Relaxed structures: P63/mmc AlTi4N3(0001) on Fm-3m NbN(100)

6 cells of AlTi4N3(0001) on 5 of NbN(100), with [11-20] along [011]; the film is strained by +4.6% and +0.6% in the plane and −1.5% along its normal. The learned potential PET-MAD placed the film on the substrate, for up to three pairs of terminations. DFT then relaxed up to 6 Å on each side of the interface, with the rest of the substrate held and the rest of the film rigid, and the same atoms of each slab alone.

The interface (6 Al, 48 N, 30 Nb and 24 Ti atoms), relaxed in r2SCAN+rVV10:
108
Lattice="3.1143 0 0 0 15.5714 0 0 0 35.84" pbc="T T F"
N 0.008 0.002 6.555
N 0.008 3.116 6.555
N 0.008 6.23 6.555
N 0.008 9.345 6.555
N 0.008 12.459 6.555
Nb 1.563 1.558 6.83
Nb 1.563 4.672 6.83
Nb 1.563 7.786 6.83
Nb 1.563 10.9 6.83
Nb 1.563 14.015 6.83
Nb 0.001 0.001 8.753
Nb 0.001 3.116 8.753
Nb 0.001 6.23 8.753
Nb 0.001 9.344 8.753
Nb 0.001 12.458 8.753
N 1.558 1.559 8.941
N 1.558 4.673 8.941
N 1.558 7.788 8.941
N 1.558 10.902 8.941
N 1.558 14.016 8.941
N 0 0 11.106
Nb 1.557 1.557 11.106
N 0 3.114 11.106
Nb 1.557 4.671 11.106
N 0 6.229 11.106
Nb 1.557 7.786 11.106
N 0 9.343 11.106
Nb 1.557 10.9 11.106
N 0 12.457 11.106
Nb 1.557 14.014 11.106
Nb 0.28 0.274 13.179
Nb 0.258 3.421 13.193
Nb 0.269 6.503 13.201
Nb 0.278 9.575 13.204
Nb 0.279 12.724 13.185
N 1.811 1.835 13.372
N 1.816 11.137 13.385
N 1.82 14.267 13.386
N 1.803 4.94 13.46
N 1.807 8.021 13.496
N 0.194 0.215 15.393
N 0.192 9.518 15.443
N 0.197 12.657 15.428
N 0.199 3.331 15.454
N 0.206 6.456 15.519
Nb 1.742 1.743 15.584
Nb 1.741 11.072 15.603
Nb 1.756 14.235 15.568
Nb 1.759 4.91 15.658
Nb 1.753 7.981 15.727
Nb 0.214 0.203 17.56
Nb 0.212 3.358 17.632
Nb 0.227 9.691 17.639
Nb 0.213 12.841 17.593
N 1.769 1.758 17.84
Nb 0.218 6.474 17.793
N 1.774 11.273 17.833
N 1.764 14.33 18.406
N 1.769 8.067 18.475
N 1.762 4.778 18.679
Ti 1.763 1.423 19.903
Ti 1.765 11.492 19.895
Ti 0.204 14.27 20.006
Ti 0.199 4.104 20.134
Ti 1.763 6.485 20.14
Ti 0.204 8.858 20.107
N 0.203 0.476 21.118
N 1.761 13.341 21.116
N 1.76 3.069 21.154
N 0.204 10.75 21.159
N 0.204 5.663 21.317
N 1.759 8.189 21.317
Ti 0.202 2.156 22.323
Ti 1.759 9.96 22.349
Ti 0.203 12.526 22.294
Ti 1.758 15.175 22.292
Ti 1.76 4.764 22.444
Ti 0.203 7.35 22.452
N 1.759 1.301 23.576
N 0.202 3.88 23.618
N 0.203 9.103 23.624
N 1.759 11.688 23.574
N 0.202 14.276 23.56
N 1.759 6.491 23.656
Ti 0.201 0.443 24.829
Ti 1.758 3.038 24.829
Ti 0.201 5.633 24.829
Ti 1.758 8.229 24.829
Ti 0.201 10.824 24.829
Ti 1.758 13.419 24.829
N 0.203 2.177 26.008
N 1.76 4.772 26.008
N 0.203 7.368 26.008
N 1.76 9.963 26.008
N 0.203 12.558 26.008
N 1.76 15.153 26.008
Ti 1.761 1.318 27.13
Ti 0.204 3.913 27.13
Ti 1.761 6.508 27.13
Ti 0.204 9.103 27.13
Ti 1.761 11.699 27.13
Ti 0.204 14.294 27.13
Al 0.212 0.486 29.329
Al 1.769 3.081 29.329
Al 0.212 5.676 29.329
Al 1.769 8.271 29.329
Al 0.212 10.867 29.329
Al 1.769 13.462 29.329

The strained slab of P63/mmc AlTi4N3(0001) alone (6 Al, 18 N and 24 Ti atoms), relaxed in r2SCAN+rVV10:
48
Lattice="3.1143 0 0 0 15.5714 0 0 0 22.4" pbc="T T F"
Ti 1.566 1.369 6.579
Ti 0.009 3.964 6.579
Ti 1.566 6.559 6.579
Ti 0.009 9.155 6.579
Ti 1.566 11.75 6.579
Ti 0.009 14.345 6.579
N 0.009 0.503 7.652
N 1.566 3.099 7.652
N 0.009 5.694 7.652
N 1.566 8.289 7.652
N 0.009 10.884 7.652
N 1.566 13.48 7.652
Ti 0.009 2.24 8.864
Ti 1.566 4.835 8.864
Ti 0.009 7.431 8.864
Ti 1.566 10.026 8.864
Ti 0.009 12.621 8.864
Ti 1.566 15.216 8.864
N 1.566 1.372 10.103
N 0.009 3.967 10.103
N 1.566 6.562 10.103
N 0.009 9.158 10.103
N 1.566 11.753 10.103
N 0.009 14.348 10.103
Ti 0.008 0.506 11.313
Ti 1.565 3.101 11.313
Ti 0.008 5.697 11.313
Ti 1.565 8.292 11.313
Ti 0.008 10.887 11.313
Ti 1.565 13.482 11.313
N 0.01 2.24 12.492
N 1.567 4.836 12.492
N 0.01 7.431 12.492
N 1.567 10.026 12.492
N 0.01 12.621 12.492
N 1.567 15.217 12.492
Ti 1.568 1.381 13.615
Ti 0.011 3.976 13.615
Ti 1.568 6.571 13.615
Ti 0.011 9.167 13.615
Ti 1.568 11.762 13.615
Ti 0.011 14.357 13.615
Al 0.019 0.549 15.814
Al 1.576 3.144 15.814
Al 0.019 5.739 15.814
Al 1.576 8.335 15.814
Al 0.019 10.93 15.814
Al 1.576 13.525 15.814
